Relaxed structures from a DFT study of Ru at the Σ5 (310)[001] symmetric tilt grain boundary in fcc Cu

They can include metastable forms and reference structures, such as a clean host or a free molecule. Learned potentials proposed many of the starting structures, and made any amorphous part.

A periodic cell (Cu159Ru), relaxed in r2SCAN with the first 24 atoms held:
160
Lattice="7.1513 5.6536 0 -7.1513 5.6536 0 0 0 23.2678" pbc="T T T"
Cu 0.894 0.896 0
Cu -4.469 4.713 0
Cu -0.894 4.713 0
Cu 2.682 4.714 0
Cu -2.682 6.549 0
Cu 0.894 6.549 0
Cu 4.47 6.549 0
Cu -0.894 10.367 0
Cu -2.681 3.13 1.147
Cu 0.894 3.131 1.147
Cu -2.682 8.784 1.147
Cu 0.894 8.784 1.147
Cu -0.894 1.404 1.563
Cu -4.469 7.059 1.563
Cu -0.894 7.058 1.563
Cu 2.682 7.058 1.563
Cu -0.894 1.404 21.704
Cu -4.469 7.059 21.704
Cu -0.894 7.058 21.704
Cu 2.682 7.058 21.704
Cu -2.681 3.13 22.12
Cu 0.894 3.131 22.12
Cu -2.682 8.784 22.12
Cu 0.894 8.784 22.12
Cu -6.258 5.358 2.099
Cu -2.682 5.356 2.097
Cu 0.894 5.359 2.1
Cu 4.47 5.357 2.096
Cu -4.468 3.698 2.702
Cu -0.895 3.697 2.703
Cu 2.682 3.697 2.702
Cu -0.894 9.349 2.701
Cu 0.894 1.955 3.286
Cu -2.682 7.608 3.289
Cu 0.894 7.609 3.287
Cu 4.47 7.611 3.29
Cu -4.469 5.934 3.826
Cu -0.894 5.934 3.827
Cu 2.687 5.932 3.824
Cu 6.254 5.93 3.824
Cu -2.681 4.243 4.389
Cu 0.895 4.241 4.384
Cu 4.47 4.236 4.388
Cu 0.893 9.895 4.383
Cu -0.894 2.54 4.965
Cu 2.683 2.543 4.966
Cu -0.893 8.196 4.966
Cu 2.685 8.196 4.966
Cu 0.889 0.842 5.529
Cu -2.683 6.497 5.536
Cu 0.902 6.495 5.529
Cu 4.47 6.49 5.538
Cu -4.472 4.806 6.083
Cu -0.889 4.806 6.082
Cu 2.685 4.807 6.088
Cu -0.893 10.461 6.089
Cu 0.891 3.108 6.649
Cu 0.899 8.762 6.649
Cu -2.681 3.106 6.652
Cu -2.681 8.766 6.661
Cu -0.895 1.409 7.237
Cu -4.482 7.062 7.224
Cu -0.879 7.058 7.223
Cu 2.689 7.063 7.239
Cu -6.261 5.375 7.792
Cu -2.681 5.356 7.79
Cu 0.903 5.375 7.792
Cu 4.473 5.375 7.81
Cu -4.469 3.697 8.336
Cu -0.888 3.698 8.335
Cu 2.673 3.708 8.346
Cu -0.877 9.358 8.345
Cu 0.884 1.964 8.912
Cu 0.91 7.617 8.913
Cu 4.473 7.62 8.929
Ru -2.678 7.606 8.977
Cu -4.507 5.944 9.537
Cu -0.851 5.942 9.536
Cu 2.684 5.958 9.539
Cu 6.264 5.958 9.538
Cu -2.678 4.272 10.062
Cu 0.894 4.261 10.07
Cu 4.475 4.267 10.098
Cu 0.902 9.912 10.07
Cu -0.891 2.537 10.489
Cu 2.618 2.539 10.521
Cu -0.822 8.189 10.523
Cu 2.687 8.19 10.489
Cu -4.466 4.768 11.642
Cu -0.889 4.771 11.642
Cu 2.681 4.768 11.645
Cu -2.679 6.619 11.565
Cu 4.474 6.596 11.626
Cu -0.881 10.42 11.647
Cu 0.881 0.947 11.661
Cu 0.918 6.605 11.668
Cu -0.896 2.53 12.785
Cu 2.699 2.522 12.805
Cu -0.9 8.177 12.806
Cu 2.693 8.185 12.786
Cu -2.677 4.253 13.203
Cu 0.901 4.25 13.202
Cu 4.476 4.259 13.211
Cu 0.898 9.902 13.204
Cu -0.894 5.947 13.75
Cu 2.69 5.955 13.744
Cu 6.259 5.955 13.746
Cu -4.462 5.945 13.751
Cu 0.899 1.957 14.341
Cu 0.9 7.611 14.341
Cu -2.677 7.611 14.366
Cu 4.475 7.615 14.351
Cu -4.466 3.697 14.934
Cu -0.888 3.697 14.933
Cu 2.689 3.701 14.936
Cu -0.892 9.355 14.937
Cu -6.254 5.373 15.47
Cu -2.677 5.37 15.473
Cu 0.9 5.374 15.469
Cu 4.473 5.376 15.477
Cu -0.89 1.411 16.032
Cu -4.469 7.065 16.037
Cu -0.887 7.066 16.035
Cu 2.685 7.064 16.032
Cu -2.678 3.112 16.613
Cu 0.897 3.11 16.61
Cu -2.679 8.766 16.622
Cu 0.898 8.764 16.61
Cu -4.467 4.811 17.181
Cu -0.89 4.811 17.18
Cu 2.684 4.81 17.184
Cu -0.891 10.464 17.184
Cu 0.895 0.843 17.734
Cu -2.678 6.497 17.732
Cu 0.898 6.497 17.733
Cu 4.473 6.498 17.734
Cu -0.892 2.543 18.297
Cu 2.682 2.544 18.302
Cu -0.89 8.197 18.301
Cu 2.684 8.197 18.297
Cu -2.679 4.242 18.881
Cu 0.894 4.242 18.878
Cu 4.471 4.243 18.885
Cu 0.897 9.896 18.878
Cu -4.468 5.934 19.443
Cu -0.893 5.934 19.442
Cu 2.683 5.933 19.444
Cu 6.258 5.934 19.444
Cu 0.894 1.956 19.979
Cu -2.681 7.611 19.977
Cu 0.896 7.61 19.978
Cu 4.471 7.61 19.98
Cu -4.469 3.696 20.564
Cu -0.894 3.696 20.564
Cu 2.68 3.697 20.566
Cu -0.892 9.351 20.565
Cu -6.255 5.358 21.169
Cu -2.681 5.358 21.169
Cu 0.894 5.358 21.168
Cu 4.47 5.357 21.172

A periodic cell (Cu159Ru), relaxed in r2SCAN with the first 24 atoms held:
160
Lattice="7.1513 5.6536 0 -7.1513 5.6536 0 0 0 23.2678" pbc="T T T"
Cu 0.894 0.896 0
Cu -4.469 4.713 0
Cu -0.894 4.713 0
Cu 2.682 4.714 0
Cu -2.682 6.549 0
Cu 0.894 6.549 0
Cu 4.47 6.549 0
Cu -0.894 10.367 0
Cu -2.681 3.13 1.147
Cu 0.894 3.131 1.147
Cu -2.682 8.784 1.147
Cu 0.894 8.784 1.147
Cu -0.894 1.404 1.563
Cu -4.469 7.059 1.563
Cu -0.894 7.058 1.563
Cu 2.682 7.058 1.563
Cu -0.894 1.404 21.704
Cu -4.469 7.059 21.704
Cu -0.894 7.058 21.704
Cu 2.682 7.058 21.704
Cu -2.681 3.13 22.12
Cu 0.894 3.131 22.12
Cu -2.682 8.784 22.12
Cu 0.894 8.784 22.12
Cu -6.257 5.356 2.095
Cu -2.682 5.358 2.097
Cu 0.895 5.358 2.098
Cu 4.47 5.356 2.096
Cu -4.469 3.698 2.7
Cu -0.893 3.7 2.698
Cu 2.682 3.698 2.702
Cu -0.893 9.351 2.703
Cu 0.897 1.955 3.282
Cu -2.68 7.611 3.288
Cu 0.894 7.612 3.287
Cu 4.468 7.609 3.284
Cu -4.466 5.934 3.824
Cu -0.892 5.934 3.825
Cu 2.681 5.934 3.824
Cu 6.26 5.934 3.824
Cu -2.679 4.242 4.383
Cu 0.895 4.242 4.383
Cu 4.471 4.244 4.385
Cu 0.896 9.897 4.383
Cu -0.89 2.546 4.953
Cu 2.685 2.546 4.966
Cu -0.891 8.198 4.967
Cu 2.683 8.2 4.965
Cu 0.9 0.848 5.526
Cu -2.677 6.5 5.532
Cu 0.893 6.5 5.532
Cu 4.468 6.501 5.526
Cu -4.462 4.812 6.083
Cu -0.89 4.81 6.088
Cu 2.679 4.812 6.082
Cu -0.89 10.466 6.083
Cu -2.674 3.113 6.645
Cu 0.891 3.112 6.647
Cu -2.679 8.768 6.651
Cu 0.896 8.769 6.652
Cu -0.89 1.419 7.212
Cu -4.46 7.07 7.231
Cu -0.889 7.069 7.237
Cu 2.678 7.071 7.229
Cu -6.242 5.383 7.775
Cu -2.671 5.376 7.795
Cu 0.892 5.375 7.795
Cu 4.46 5.383 7.775
Cu -4.45 3.699 8.325
Cu -0.89 3.688 8.34
Cu 2.674 3.699 8.326
Cu -0.892 9.357 8.332
Cu 0.906 1.964 8.914
Cu -2.674 7.615 8.915
Cu 0.896 7.615 8.918
Cu 4.466 7.618 8.907
Cu -0.889 5.943 9.527
Cu -4.442 5.957 9.524
Cu 2.665 5.955 9.524
Cu 6.261 5.97 9.46
Cu 4.446 4.264 10.015
Cu 0.929 9.914 10.009
Cu -2.676 4.248 10.071
Cu 0.896 4.244 10.07
Cu -0.894 2.502 10.485
Cu 2.696 2.53 10.482
Cu -0.89 8.168 10.48
Cu 2.684 8.18 10.483
Cu 0.951 0.967 11.623
Cu -0.889 4.748 11.632
Cu -4.478 4.756 11.632
Cu 2.697 4.757 11.633
Cu -2.682 6.577 11.636
Cu 0.902 6.577 11.636
Ru -0.884 10.44 11.632
Cu 4.427 6.615 11.651
Cu -0.887 2.503 12.783
Cu 2.688 2.53 12.786
Cu -0.889 8.173 12.789
Cu 2.679 8.186 12.787
Cu -2.675 4.249 13.195
Cu 0.897 4.248 13.195
Cu 4.444 4.262 13.249
Cu 0.928 9.918 13.253
Cu -0.889 5.945 13.738
Cu -4.448 5.957 13.742
Cu 2.662 5.958 13.742
Cu 6.257 5.97 13.808
Cu -2.675 7.615 14.346
Cu 0.905 1.966 14.358
Cu 0.895 7.618 14.351
Cu 4.466 7.622 14.357
Cu -4.453 3.702 14.942
Cu -0.89 3.692 14.927
Cu 2.671 3.7 14.941
Cu -0.891 9.358 14.935
Cu -6.243 5.384 15.491
Cu -2.672 5.377 15.47
Cu 0.89 5.377 15.47
Cu 4.458 5.383 15.491
Cu -4.46 7.07 16.036
Cu -0.892 7.071 16.029
Cu 2.678 7.072 16.038
Cu -0.892 1.421 16.056
Cu -2.674 3.115 16.621
Cu 0.89 3.115 16.622
Cu -2.679 8.769 16.614
Cu 0.896 8.77 16.615
Cu -4.461 4.813 17.186
Cu -0.893 4.813 17.18
Cu 2.678 4.812 17.184
Cu -0.893 10.467 17.184
Cu 0.9 0.849 17.74
Cu -2.677 6.501 17.734
Cu 0.893 6.5 17.734
Cu 4.468 6.502 17.74
Cu -0.893 2.548 18.316
Cu 2.685 2.547 18.302
Cu -0.892 8.198 18.299
Cu 2.683 8.201 18.302
Cu -2.68 4.244 18.885
Cu 0.894 4.243 18.884
Cu 4.471 4.244 18.883
Cu 0.895 9.898 18.881
Cu -4.467 5.934 19.444
Cu -0.892 5.935 19.443
Cu 2.681 5.934 19.442
Cu 6.258 5.935 19.444
Cu 0.896 1.956 19.983
Cu -2.68 7.612 19.98
Cu 0.895 7.612 19.979
Cu 4.469 7.609 19.983
Cu -4.47 3.697 20.567
Cu -0.893 3.701 20.572
Cu 2.682 3.698 20.567
Cu -0.894 9.35 20.564
Cu -6.256 5.357 21.171
Cu -2.681 5.359 21.169
Cu 0.896 5.359 21.17
Cu 4.471 5.357 21.171

A slab (Cu159Ru), relaxed in r2SCAN with the first 24 atoms held:
160
Lattice="7.1513 5.6536 0 -7.1513 5.6536 0 0 0 35.08" pbc="T T F"
Cu -0.896 1.426 16.55
Cu -4.472 7.081 16.55
Cu -0.896 7.08 16.55
Cu 2.679 7.08 16.55
Cu -2.684 3.153 16.962
Cu 0.891 3.153 16.962
Cu -2.684 8.807 16.962
Cu 0.891 8.807 16.962
Cu 0.891 0.918 18.105
Cu -4.472 4.739 18.09
Cu -0.896 4.739 18.09
Cu 2.679 4.74 18.09
Cu -2.684 6.572 18.105
Cu 0.891 6.572 18.105
Cu 4.467 6.572 18.105
Cu -0.896 10.393 18.09
Cu -2.684 3.146 19.253
Cu 0.891 3.147 19.253
Cu -2.684 8.8 19.253
Cu 0.891 8.8 19.253
Cu -0.896 1.416 19.671
Cu -4.472 7.071 19.671
Cu -0.896 7.07 19.671
Cu 2.679 7.07 19.671
Cu -4.465 4.875 6.494
Cu -0.89 4.873 6.496
Cu 2.686 4.875 6.494
Cu -0.89 10.529 6.496
Cu 0.899 0.874 6.999
Cu -2.677 6.528 6.999
Cu 0.899 6.528 6.999
Cu 4.474 6.528 6.999
Cu -0.889 2.561 7.476
Cu 2.686 2.561 7.475
Cu -0.89 8.215 7.475
Cu 2.686 8.215 7.475
Cu -2.678 4.227 8.011
Cu 0.899 4.227 8.01
Cu 4.474 4.228 8.01
Cu 0.899 9.881 8.01
Cu -4.466 5.982 8.634
Cu -0.89 5.982 8.634
Cu 2.685 5.982 8.634
Cu 6.261 5.982 8.634
Cu 0.898 2.029 9.192
Cu -2.678 7.682 9.191
Cu 0.897 7.682 9.191
Cu 4.472 7.682 9.192
Cu -4.467 3.71 9.749
Cu -0.891 3.711 9.749
Cu 2.684 3.711 9.749
Cu -0.891 9.364 9.748
Cu -6.255 5.393 10.31
Cu -2.679 5.393 10.311
Cu 0.896 5.393 10.31
Cu 4.472 5.393 10.31
Cu -0.892 1.437 10.882
Cu -4.467 7.091 10.882
Cu -0.891 7.09 10.883
Cu 2.684 7.091 10.882
Cu -2.68 3.133 11.453
Cu 0.896 3.134 11.453
Cu -2.68 8.787 11.453
Cu 0.895 8.787 11.452
Cu -4.468 4.828 12.017
Cu -0.892 4.827 12.017
Cu 2.685 4.828 12.017
Cu -0.892 10.482 12.015
Cu 0.896 0.863 12.576
Cu -2.681 6.516 12.577
Cu 0.896 6.516 12.577
Cu 4.471 6.517 12.576
Cu -0.893 2.562 13.143
Cu 2.683 2.563 13.144
Cu -0.893 8.217 13.144
Cu 2.682 8.216 13.143
Cu -2.683 4.262 13.718
Cu 0.894 4.262 13.718
Cu 4.47 4.261 13.718
Cu 0.893 9.915 13.717
Cu -4.472 5.955 14.284
Cu -0.895 5.955 14.282
Cu 2.681 5.955 14.284
Cu 6.256 5.955 14.283
Cu 0.892 1.978 14.823
Cu -2.683 7.631 14.823
Cu 0.893 7.631 14.823
Cu 4.468 7.631 14.823
Cu -4.472 3.717 15.403
Cu -0.896 3.718 15.402
Cu 2.68 3.718 15.404
Cu -0.896 9.371 15.404
Cu -6.259 5.379 16.004
Cu -2.683 5.379 16.004
Cu 0.892 5.379 16.004
Cu 4.469 5.38 16.004
Cu -6.26 5.373 20.199
Cu -2.685 5.373 20.198
Cu 0.891 5.374 20.198
Cu 4.467 5.373 20.2
Cu -4.472 3.714 20.801
Cu -0.896 3.713 20.804
Cu 2.68 3.712 20.802
Cu -0.896 9.365 20.806
Cu 0.889 1.971 21.394
Cu -2.681 7.625 21.396
Cu 0.891 7.626 21.396
Cu 4.47 7.625 21.393
Cu -4.469 5.947 21.931
Cu -0.894 5.946 21.935
Cu 2.679 5.947 21.93
Cu 6.256 5.946 21.931
Cu -2.682 4.258 22.486
Cu 0.893 4.256 22.486
Cu 4.467 4.258 22.488
Cu 0.894 9.913 22.487
Cu -0.895 2.556 23.072
Cu 2.68 2.561 23.065
Cu -0.895 8.216 23.075
Cu 2.683 8.216 23.064
Cu 0.898 0.865 23.639
Cu -2.684 6.513 23.639
Cu 0.894 6.514 23.638
Cu 4.463 6.519 23.639
Cu -4.468 4.823 24.196
Cu -0.894 4.819 24.195
Cu 2.676 4.824 24.194
Cu -0.895 10.488 24.188
Cu -2.684 3.13 24.766
Cu 0.895 3.129 24.765
Cu -2.694 8.784 24.76
Cu 0.902 8.781 24.76
Cu -0.894 1.444 25.343
Cu -4.469 7.1 25.337
Cu -0.894 7.075 25.335
Cu 2.682 7.1 25.336
Cu -6.245 5.424 25.897
Cu -2.689 5.412 25.895
Cu 0.901 5.412 25.894
Cu 4.458 5.424 25.898
Cu -0.892 3.723 26.447
Cu -4.469 3.714 26.451
Cu 2.683 3.712 26.451
Ru -0.893 9.364 26.514
Cu 0.89 1.971 27.068
Cu -2.692 7.603 27.094
Cu 0.912 7.603 27.093
Cu 4.476 7.626 27.067
Cu -4.472 5.949 27.615
Cu -0.891 5.941 27.611
Cu 2.688 5.948 27.617
Cu 6.256 5.979 27.645
Cu -2.687 4.274 28.089
Cu 0.905 4.272 28.089
Cu 4.433 4.262 28.139
Cu 0.933 9.919 28.137
Cu -0.893 2.643 28.596
Cu 2.653 2.601 28.595
Cu 2.713 8.258 28.596
Cu -0.891 8.23 28.668

A slab (Cu159Ru), relaxed in r2SCAN with the first 24 atoms held:
160
Lattice="7.1513 5.6536 0 -7.1513 5.6536 0 0 0 35.08" pbc="T T F"
Cu -0.896 1.426 16.55
Cu -4.472 7.081 16.55
Cu -0.896 7.08 16.55
Cu 2.679 7.08 16.55
Cu -2.684 3.153 16.962
Cu 0.891 3.153 16.962
Cu -2.684 8.807 16.962
Cu 0.891 8.807 16.962
Cu 0.891 0.918 18.105
Cu -4.472 4.739 18.09
Cu -0.896 4.739 18.09
Cu 2.679 4.74 18.09
Cu -2.684 6.572 18.105
Cu 0.891 6.572 18.105
Cu 4.467 6.572 18.105
Cu -0.896 10.393 18.09
Cu -2.684 3.146 19.253
Cu 0.891 3.147 19.253
Cu -2.684 8.8 19.253
Cu 0.891 8.8 19.253
Cu -0.896 1.416 19.671
Cu -4.472 7.071 19.671
Cu -0.896 7.07 19.671
Cu 2.679 7.07 19.671
Cu -4.465 4.874 6.496
Cu -0.89 4.875 6.496
Cu 2.686 4.874 6.497
Cu -0.889 10.528 6.497
Cu 0.898 0.874 7
Cu -2.677 6.528 7
Cu 0.899 6.528 7
Cu 4.474 6.527 7
Cu -0.89 2.561 7.476
Cu 2.686 2.561 7.477
Cu -0.889 8.215 7.477
Cu 2.686 8.215 7.476
Cu -2.677 4.228 8.011
Cu 0.898 4.228 8.012
Cu 4.474 4.227 8.012
Cu 0.899 9.881 8.012
Cu -4.466 5.982 8.635
Cu -0.89 5.982 8.635
Cu 2.685 5.982 8.636
Cu 6.261 5.982 8.635
Cu 0.897 2.028 9.193
Cu -2.679 7.682 9.193
Cu 0.897 7.682 9.193
Cu 4.473 7.682 9.192
Cu -4.467 3.71 9.749
Cu -0.891 3.71 9.749
Cu 2.684 3.71 9.75
Cu -0.891 9.364 9.75
Cu -6.255 5.393 10.312
Cu -2.68 5.393 10.312
Cu 0.896 5.393 10.312
Cu 4.472 5.393 10.312
Cu -0.892 1.437 10.884
Cu -4.467 7.09 10.883
Cu -0.892 7.09 10.883
Cu 2.684 7.09 10.884
Cu -2.68 3.133 11.453
Cu 0.895 3.132 11.454
Cu -2.68 8.787 11.453
Cu 0.896 8.786 11.454
Cu -4.468 4.827 12.017
Cu -0.892 4.827 12.017
Cu 2.683 4.827 12.018
Cu -0.892 10.481 12.017
Cu 0.895 0.862 12.578
Cu -2.681 6.516 12.578
Cu 0.895 6.516 12.578
Cu 4.471 6.516 12.578
Cu -0.894 2.562 13.145
Cu 2.683 2.562 13.145
Cu -0.894 8.216 13.144
Cu 2.683 8.216 13.145
Cu -2.682 4.261 13.718
Cu 0.893 4.261 13.719
Cu 4.469 4.261 13.718
Cu 0.894 9.915 13.719
Cu -4.471 5.954 14.285
Cu -0.895 5.954 14.285
Cu 2.68 5.955 14.285
Cu 6.256 5.955 14.284
Cu 0.892 1.977 14.824
Cu -2.683 7.63 14.825
Cu 0.892 7.631 14.824
Cu 4.468 7.631 14.825
Cu -4.472 3.718 15.404
Cu -0.896 3.718 15.405
Cu 2.679 3.718 15.403
Cu -0.896 9.371 15.403
Cu -6.26 5.379 16.006
Cu -2.684 5.379 16.006
Cu 0.893 5.379 16.006
Cu 4.468 5.379 16.005
Cu -6.261 5.372 20.201
Cu -2.685 5.375 20.204
Cu 0.892 5.372 20.201
Cu 4.468 5.372 20.202
Cu -4.469 3.715 20.802
Cu -0.898 3.713 20.803
Cu 2.682 3.711 20.807
Cu -0.898 9.364 20.808
Cu 0.894 1.97 21.392
Cu -2.683 7.623 21.397
Cu 0.89 7.623 21.392
Cu 4.468 7.627 21.389
Cu -4.47 5.944 21.936
Cu -0.894 5.942 21.935
Cu 2.682 5.947 21.93
Cu 6.256 5.946 21.93
Cu -2.682 4.253 22.495
Cu 0.895 4.255 22.488
Cu 4.469 4.255 22.497
Cu 0.893 9.909 22.488
Cu -0.89 2.565 23.066
Cu 2.682 2.556 23.072
Cu -0.895 8.21 23.072
Cu 2.676 8.219 23.064
Cu 0.894 0.858 23.639
Cu -2.682 6.507 23.64
Cu 0.891 6.511 23.638
Cu 4.468 6.532 23.623
Cu -4.476 4.818 24.204
Cu -0.887 4.819 24.203
Cu 2.675 4.824 24.192
Cu -0.891 10.476 24.193
Cu -2.681 3.132 24.77
Cu 0.902 3.129 24.765
Cu -2.684 8.755 24.777
Cu 0.887 8.783 24.765
Cu -0.877 1.463 25.337
Cu -4.477 7.082 25.344
Cu -0.886 7.082 25.344
Cu 2.667 7.119 25.338
Cu -6.27 5.406 25.904
Cu -2.68 5.41 25.898
Cu 0.908 5.407 25.903
Ru 4.471 5.425 25.934
Cu -4.476 3.721 26.454
Cu -0.883 3.72 26.454
Cu 2.673 3.683 26.467
Cu -0.884 9.335 26.468
Cu 0.888 1.954 27.081
Cu -2.679 7.578 27.102
Cu 0.904 7.608 27.082
Cu 4.473 7.654 27.11
Cu -4.492 5.935 27.622
Cu -0.867 5.935 27.622
Cu 2.674 5.956 27.65
Cu 6.268 5.958 27.65
Cu 4.471 4.196 28.134
Cu -2.679 4.286 28.095
Cu 0.913 4.252 28.1
Cu 0.879 9.906 28.1
Cu -0.876 2.634 28.607
Cu 2.672 2.561 28.614
Cu -0.88 8.215 28.614
Cu 2.67 8.288 28.605

A slab (Cu159Ru), relaxed in r2SCAN with the first 24 atoms held:
160
Lattice="7.1513 5.6536 0 -7.1513 5.6536 0 0 0 35.08" pbc="T T F"
Cu -0.896 1.426 16.55
Cu -4.472 7.081 16.55
Cu -0.896 7.08 16.55
Cu 2.679 7.08 16.55
Cu -2.684 3.153 16.962
Cu 0.891 3.153 16.962
Cu -2.684 8.807 16.962
Cu 0.891 8.807 16.962
Cu 0.891 0.918 18.105
Cu -4.472 4.739 18.09
Cu -0.896 4.739 18.09
Cu 2.679 4.74 18.09
Cu -2.684 6.572 18.105
Cu 0.891 6.572 18.105
Cu 4.467 6.572 18.105
Cu -0.896 10.393 18.09
Cu -2.684 3.146 19.253
Cu 0.891 3.147 19.253
Cu -2.684 8.8 19.253
Cu 0.891 8.8 19.253
Cu -0.896 1.416 19.671
Cu -4.472 7.071 19.671
Cu -0.896 7.07 19.671
Cu 2.679 7.07 19.671
Cu -4.466 4.874 6.497
Cu -0.89 4.874 6.496
Cu 2.685 4.873 6.496
Cu -0.89 10.527 6.497
Cu 0.898 0.874 7
Cu -2.678 6.527 7.001
Cu 0.898 6.527 6.999
Cu 4.473 6.527 7
Cu -0.89 2.561 7.476
Cu 2.685 2.561 7.477
Cu -0.89 8.214 7.476
Cu 2.685 8.214 7.476
Cu -2.678 4.227 8.012
Cu 0.898 4.227 8.012
Cu 4.473 4.227 8.012
Cu 0.898 9.881 8.012
Cu -4.467 5.982 8.636
Cu -0.891 5.981 8.635
Cu 2.685 5.981 8.634
Cu 6.26 5.982 8.635
Cu 0.896 2.028 9.193
Cu -2.679 7.682 9.193
Cu 0.896 7.681 9.192
Cu 4.472 7.681 9.192
Cu -4.468 3.71 9.75
Cu 2.683 3.71 9.75
Cu -0.892 9.364 9.75
Cu -0.892 3.71 9.75
Cu -6.256 5.392 10.312
Cu -2.68 5.393 10.312
Cu 0.896 5.393 10.312
Cu 4.471 5.393 10.312
Cu -0.892 1.436 10.883
Cu -4.468 7.09 10.884
Cu -0.892 7.09 10.883
Cu 2.684 7.09 10.883
Cu -2.681 3.133 11.453
Cu 0.895 3.133 11.454
Cu -2.681 8.786 11.454
Cu 0.895 8.786 11.453
Cu -4.468 4.828 12.017
Cu -0.893 4.828 12.017
Cu 2.683 4.827 12.018
Cu -0.893 10.48 12.018
Cu 0.894 0.862 12.578
Cu -2.681 6.516 12.578
Cu 0.895 6.516 12.578
Cu 4.47 6.516 12.579
Cu -0.894 2.562 13.143
Cu 2.682 2.562 13.145
Cu -0.893 8.215 13.144
Cu 2.682 8.216 13.143
Cu -2.683 4.261 13.718
Cu 0.893 4.261 13.718
Cu 4.469 4.261 13.72
Cu 0.893 9.914 13.717
Cu -4.472 5.954 14.285
Cu -0.896 5.954 14.285
Cu 2.68 5.954 14.285
Cu 6.255 5.954 14.285
Cu 0.891 1.977 14.824
Cu -2.684 7.631 14.824
Cu 0.892 7.631 14.824
Cu 4.467 7.631 14.825
Cu -4.472 3.717 15.404
Cu -0.896 3.717 15.403
Cu 2.679 3.718 15.404
Cu -0.895 9.371 15.404
Cu -6.259 5.379 16.005
Cu -2.684 5.379 16.005
Cu 0.892 5.379 16.005
Cu 4.468 5.379 16.006
Cu -6.261 5.373 20.201
Cu -2.685 5.372 20.2
Cu 0.892 5.374 20.201
Cu 4.467 5.372 20.197
Cu -4.471 3.712 20.802
Cu -0.897 3.712 20.802
Cu 2.68 3.711 20.805
Cu -0.896 9.363 20.805
Cu 0.893 1.968 21.392
Cu -2.683 7.621 21.394
Cu 0.893 7.623 21.392
Cu 4.468 7.624 21.395
Cu -4.469 5.945 21.934
Cu -0.895 5.945 21.934
Cu 2.686 5.944 21.93
Cu 6.252 5.944 21.93
Cu 4.469 4.249 22.491
Cu -2.682 4.255 22.492
Cu 0.893 4.256 22.486
Cu 0.894 9.909 22.487
Cu -0.895 2.558 23.066
Cu 2.68 2.559 23.069
Cu -0.894 8.212 23.07
Cu 2.683 8.212 23.066
Cu 0.889 0.858 23.631
Cu -2.683 6.513 23.64
Cu 0.898 6.511 23.631
Cu 4.469 6.507 23.64
Cu -4.472 4.818 24.195
Cu -0.893 4.818 24.194
Cu 2.679 4.823 24.194
Cu -0.892 10.477 24.193
Cu -2.682 3.115 24.764
Cu 0.89 3.127 24.76
Cu -2.682 8.787 24.768
Cu 0.897 8.778 24.763
Cu -0.891 1.439 25.336
Cu -4.484 7.088 25.328
Cu -0.879 7.086 25.328
Cu 2.681 7.093 25.336
Cu -6.258 5.412 25.892
Cu -2.681 5.383 25.886
Cu 0.897 5.412 25.892
Cu 4.471 5.415 25.904
Cu -4.472 3.707 26.448
Cu -0.889 3.708 26.448
Cu 2.671 3.722 26.452
Cu -0.878 9.377 26.45
Cu 0.896 1.961 27.078
Ru -2.678 7.612 27.102
Cu 0.896 7.614 27.078
Cu 4.472 7.618 27.081
Cu -4.495 5.935 27.627
Cu -0.863 5.933 27.63
Cu 2.682 5.954 27.611
Cu 6.261 5.954 27.609
Cu -2.681 4.283 28.093
Cu 0.904 4.255 28.089
Cu 4.472 4.279 28.111
Cu 0.891 9.909 28.088
Cu -0.893 2.615 28.591
Cu 2.659 2.593 28.645
Cu -0.865 8.248 28.646
Cu 2.685 8.267 28.592
